Relaxed structures from a DFT study of a stack of WS2, MoS2 and WS2 (bottom to top) in AbA BcB AbA stacking; sites lettered from the bottom, anions in capitals, strained to a common lattice

They can include metastable forms, forms that only their symmetry keeps from distorting, and reference structures, such as a clean host or a free molecule. Many lattices were held, and may come from another functional.

A free-standing sheet (1 Mo, 6 S and 2 W atoms), relaxed in r2SCAN+rVV10:
9
Lattice="2.7476 -1.5863 0 2.7476 1.5863 0 0 0 30" pbc="T T F"
S 0 0 7.194
W 1.832 0 8.759
S 0 0 10.325
S 1.832 0 13.442
Mo 3.663 0 15
S 1.832 0 16.558
S 0 0 19.675
W 1.832 0 21.241
S 0 0 22.806

A free-standing sheet (1 Mo, 6 S and 2 W atoms), relaxed in rev-vdW-DF2:
9
Lattice="2.7435 -1.584 0 2.7435 1.584 0 0 0 30" pbc="T T F"
S 0 0 7.24
W 1.829 0 8.819
S 0 0 10.4
S 1.829 0 13.43
Mo 3.658 0 15
S 1.829 0 16.57
S 0 0 19.6
W 1.829 0 21.181
S 0 0 22.76

A free-standing sheet (1 Mo, 6 S and 2 W atoms), relaxed in optB86b-vdW:
9
Lattice="2.7419 -1.583 0 2.7419 1.583 0 0 0 30" pbc="T T F"
S 0 0 7.217
W 1.828 0 8.797
S 0 0 10.378
S 1.828 0 13.429
Mo 3.656 0 15
S 1.828 0 16.571
S 0 0 19.622
W 1.828 0 21.203
S 0 0 22.783

A free-standing sheet (1 Mo, 6 S and 2 W atoms), relaxed in LDA:
9
Lattice="2.7085 -1.5637 0 2.7085 1.5637 0 0 0 30" pbc="T T F"
S 0 0 7.401
W 1.806 0 8.966
S 0 0 10.534
S 1.806 0 13.444
Mo 3.611 0 15
S 1.806 0 16.556
S 0 0 19.466
W 1.806 0 21.034
S 0 0 22.599
